Relaxed structures from a DFT study of S substituting for Al at the Σ5 (310)[001] symmetric tilt grain boundary in CsCl-type IrAl

They can include metastable forms and reference structures, such as a clean host or a free molecule. Learned potentials proposed many of the starting structures, and made any amorphous part.

A slab (Al77Ir78S), relaxed in r2SCAN with the first 24 atoms held:
156
Lattice="8.9808 0 0 0 9.4666 0 0 0 38.58" pbc="T T F"
Al 1.499 7.913 16.852
Al 4.492 7.913 16.852
Al 7.486 7.913 16.852
Al 1.499 1.309 17.515
Al 4.492 1.309 17.515
Al 7.486 1.309 17.515
Ir 0.002 5.98 17.542
Ir 2.995 5.98 17.542
Ir 5.989 5.98 17.542
Al 1.499 4.112 18.808
Al 4.492 4.112 18.808
Al 7.486 4.112 18.808
Ir 0.002 9.014 18.815
Ir 2.995 9.014 18.815
Ir 5.989 9.014 18.815
Al 1.499 1.297 20.113
Al 4.492 1.297 20.113
Al 7.486 1.297 20.113
Ir 0.002 5.979 20.097
Ir 2.995 5.979 20.097
Ir 5.989 5.979 20.097
Al 1.499 7.908 20.777
Al 4.492 7.908 20.777
Al 7.486 7.908 20.777
Al 1.501 5.066 6.491
Al 4.495 5.066 6.491
Al 7.488 5.066 6.491
Ir 0.005 3.242 7.345
Ir 2.999 3.242 7.345
Ir 5.993 3.242 7.345
Al 1.5 1.298 8.037
Al 4.494 1.298 8.037
Al 7.488 1.298 8.037
Ir 0.003 6.148 8.191
Ir 2.997 6.148 8.191
Ir 5.991 6.148 8.191
Al 1.5 4.261 9.11
Al 4.494 4.261 9.11
Al 7.488 4.261 9.11
Ir 0.002 8.996 9.115
Ir 2.995 8.996 9.115
Ir 5.989 8.996 9.115
Al 1.5 7.114 9.977
Al 4.493 7.114 9.977
Al 7.487 7.114 9.977
Ir 0.003 2.337 10.098
Ir 2.997 2.337 10.098
Ir 5.991 2.337 10.098
Al 1.5 0.415 10.931
Al 4.493 0.415 10.931
Al 7.487 0.415 10.931
Ir 0.003 5.188 11.028
Ir 2.997 5.188 11.028
Ir 5.99 5.188 11.027
Al 1.5 3.264 11.93
Al 4.493 3.264 11.929
Al 7.487 3.264 11.929
Ir 0.003 7.991 11.965
Ir 2.996 7.991 11.965
Ir 5.99 7.991 11.965
Ir 0.002 1.347 12.908
Ir 2.996 1.347 12.908
Ir 5.99 1.347 12.907
Al 1.499 6.108 12.904
Al 4.493 6.108 12.904
Al 7.487 6.108 12.904
Ir 0.003 4.191 13.834
Ir 2.996 4.191 13.834
Ir 5.99 4.191 13.833
Al 1.499 8.907 13.83
Al 4.493 8.907 13.83
Al 7.486 8.907 13.83
Al 1.499 2.3 14.801
Al 4.493 2.3 14.8
Al 7.486 2.3 14.8
Ir 0.002 7.036 14.795
Ir 2.996 7.036 14.795
Ir 5.989 7.036 14.795
Ir 0.002 0.339 15.744
Ir 2.996 0.339 15.743
Ir 5.989 0.339 15.743
Al 1.499 5.124 15.733
Al 4.493 5.124 15.733
Al 7.486 5.124 15.733
Ir 0.002 3.208 16.715
Ir 2.996 3.208 16.715
Ir 5.99 3.208 16.715
Ir 0.003 3.202 20.902
Ir 2.995 3.202 20.902
Ir 5.989 3.202 20.903
Ir 0.002 0.33 21.89
Ir 2.996 0.33 21.89
Ir 5.989 0.33 21.891
Al 1.499 5.121 21.895
Al 4.493 5.12 21.895
Al 7.486 5.12 21.895
Al 1.499 2.295 22.809
Al 4.493 2.296 22.809
Al 7.486 2.296 22.809
Ir 0.002 7.029 22.856
Ir 2.996 7.029 22.857
Ir 5.989 7.029 22.854
Ir 0.002 4.184 23.786
Ir 2.997 4.184 23.786
Ir 5.99 4.184 23.79
Al 1.499 8.89 23.809
Al 4.493 8.89 23.808
Al 7.486 8.89 23.808
Ir 0.001 1.346 24.708
Ir 2.997 1.346 24.709
Ir 5.989 1.346 24.71
Al 1.499 6.099 24.733
Al 4.496 6.097 24.737
Al 7.483 6.097 24.737
Al 1.5 3.263 25.673
Al 4.498 3.265 25.679
Al 7.482 3.265 25.678
Ir 0.002 7.982 25.71
Ir 2.996 7.982 25.711
Ir 5.989 7.982 25.705
Al 1.5 0.42 26.646
Ir 0.004 5.149 26.605
Ir 2.996 5.149 26.605
Ir 5.99 5.15 26.616
Al 4.495 0.423 26.651
Al 7.485 0.423 26.651
Ir 0.002 2.345 27.527
Ir 2.999 2.345 27.528
Ir 5.991 2.347 27.542
Al 1.5 7.033 27.662
Al 4.496 7.034 27.667
Al 7.484 7.033 27.667
Ir 0 8.962 28.506
Ir 3.001 8.963 28.508
Ir 5.991 8.97 28.494
Al 1.5 4.29 28.592
Al 4.467 4.293 28.605
Al 7.514 4.293 28.604
Al 1.5 1.418 29.403
Al 4.484 1.425 29.459
Al 7.499 1.425 29.459
Ir 0.009 6.163 29.486
Ir 2.99 6.164 29.485
Ir 5.99 6.173 29.487
Ir 5.991 3.33 30.349
Ir 0.045 3.278 30.411
Ir 2.955 3.279 30.411
Al 1.5 7.932 30.551
Al 4.457 7.934 30.561
Al 7.525 7.933 30.563
Ir 5.992 0.385 31.218
Ir 0.064 0.498 31.254
Ir 2.94 0.499 31.252
Al 4.58 2.245 32.059
Al 7.403 2.245 32.06
S 1.504 2.193 32.165

A slab (Al77Ir78S), relaxed in r2SCAN with the first 24 atoms held:
156
Lattice="8.9808 0 0 0 9.4666 0 0 0 38.58" pbc="T T F"
Al 1.499 7.913 16.852
Al 4.492 7.913 16.852
Al 7.486 7.913 16.852
Al 1.499 1.309 17.515
Al 4.492 1.309 17.515
Al 7.486 1.309 17.515
Ir 0.002 5.98 17.542
Ir 2.995 5.98 17.542
Ir 5.989 5.98 17.542
Al 1.499 4.112 18.808
Al 4.492 4.112 18.808
Al 7.486 4.112 18.808
Ir 0.002 9.014 18.815
Ir 2.995 9.014 18.815
Ir 5.989 9.014 18.815
Al 1.499 1.297 20.113
Al 4.492 1.297 20.113
Al 7.486 1.297 20.113
Ir 0.002 5.979 20.097
Ir 2.995 5.979 20.097
Ir 5.989 5.979 20.097
Al 1.499 7.908 20.777
Al 4.492 7.908 20.777
Al 7.486 7.908 20.777
Al 1.502 4.759 6.2
S 1.5 6.994 6.409
Al 4.51 5.034 6.517
Al 7.475 5.035 6.517
Ir 3.025 3.229 7.34
Ir 8.961 3.23 7.342
Ir 5.993 3.213 7.368
Al 4.505 1.264 8.029
Al 7.478 1.263 8.027
Al 1.501 1.304 8.052
Ir 5.99 6.143 8.179
Ir 0.071 6.198 8.176
Ir 2.929 6.197 8.175
Al 1.501 4.25 9.075
Al 4.497 4.256 9.117
Al 7.486 4.257 9.117
Ir 0.005 9.007 9.133
Ir 2.994 9.007 9.133
Ir 5.991 8.984 9.117
Al 1.5 7.127 10.039
Al 4.481 7.112 9.962
Al 7.5 7.112 9.963
Ir 0.003 2.332 10.092
Ir 2.998 2.332 10.09
Ir 5.992 2.334 10.103
Al 1.5 0.422 10.947
Al 4.5 0.413 10.937
Al 7.48 0.413 10.938
Ir 3.005 5.191 10.997
Ir 5.99 5.187 11.026
Ir 8.976 5.191 10.998
Al 1.5 3.267 11.918
Al 4.491 3.262 11.927
Al 7.489 3.262 11.928
Ir 3.001 7.993 11.972
Ir 5.989 7.983 11.966
Ir 8.978 7.994 11.972
Ir 0.001 1.349 12.909
Ir 2.997 1.349 12.908
Ir 5.99 1.349 12.909
Al 1.499 6.109 12.9
Al 4.493 6.108 12.903
Al 7.487 6.108 12.903
Ir 0.004 4.196 13.819
Ir 2.995 4.196 13.818
Ir 5.99 4.191 13.832
Al 1.499 8.909 13.835
Al 4.498 8.908 13.835
Al 7.481 8.908 13.835
Al 1.499 2.301 14.797
Al 4.494 2.3 14.801
Al 7.485 2.3 14.801
Ir 0.003 7.037 14.794
Ir 2.996 7.037 14.795
Ir 5.989 7.034 14.796
Ir 0.002 0.339 15.745
Ir 2.995 0.339 15.744
Ir 5.989 0.34 15.745
Al 1.499 5.127 15.73
Al 4.493 5.125 15.732
Al 7.486 5.126 15.732
Ir 0.004 3.21 16.708
Ir 2.994 3.21 16.708
Ir 5.99 3.208 16.717
Ir 0.002 3.205 20.902
Ir 2.996 3.205 20.903
Ir 5.989 3.204 20.904
Ir 0.002 0.333 21.89
Ir 2.996 0.333 21.89
Ir 5.989 0.332 21.889
Al 1.499 5.123 21.896
Al 4.493 5.122 21.896
Al 7.485 5.122 21.896
Al 1.499 2.298 22.809
Al 4.494 2.297 22.809
Al 7.485 2.297 22.809
Ir 0.002 7.032 22.853
Ir 2.996 7.032 22.853
Ir 5.989 7.032 22.853
Ir 0.002 4.185 23.788
Ir 2.997 4.184 23.787
Ir 5.989 4.185 23.791
Al 1.499 8.891 23.808
Al 4.493 8.892 23.808
Al 7.486 8.892 23.808
Ir 0.002 1.349 24.705
Ir 2.997 1.349 24.705
Ir 5.989 1.348 24.707
Al 1.499 6.102 24.733
Al 4.495 6.102 24.734
Al 7.484 6.102 24.734
Al 1.499 3.264 25.678
Al 4.495 3.263 25.685
Al 7.484 3.263 25.685
Ir 0.002 7.984 25.703
Ir 2.997 7.984 25.703
Ir 5.989 7.985 25.704
Al 1.5 0.424 26.647
Ir 0 5.155 26.6
Ir 2.999 5.155 26.6
Ir 5.99 5.155 26.61
Al 4.494 0.423 26.651
Al 7.486 0.423 26.65
Ir 0.006 2.333 27.52
Ir 2.993 2.333 27.521
Ir 5.99 2.341 27.539
Al 1.499 7.038 27.662
Al 4.495 7.044 27.668
Al 7.485 7.044 27.667
Ir 0.007 8.968 28.482
Ir 2.992 8.967 28.482
Ir 5.99 8.972 28.5
Al 1.5 4.29 28.558
Al 4.494 4.274 28.593
Al 7.486 4.275 28.593
Al 4.486 1.424 29.472
Al 7.495 1.423 29.472
Al 1.5 1.473 29.515
Ir 3.002 6.15 29.476
Ir 5.989 6.167 29.49
Ir 8.975 6.151 29.476
Ir 0 3.326 30.315
Ir 2.999 3.326 30.317
Ir 5.992 3.326 30.378
Al 1.5 7.896 30.523
Al 4.466 7.96 30.548
Al 7.516 7.961 30.549
Ir 0.054 0.402 31.201
Ir 2.952 0.401 31.2
Ir 5.992 0.419 31.241
Al 4.446 2.226 32.039
Al 7.536 2.225 32.04
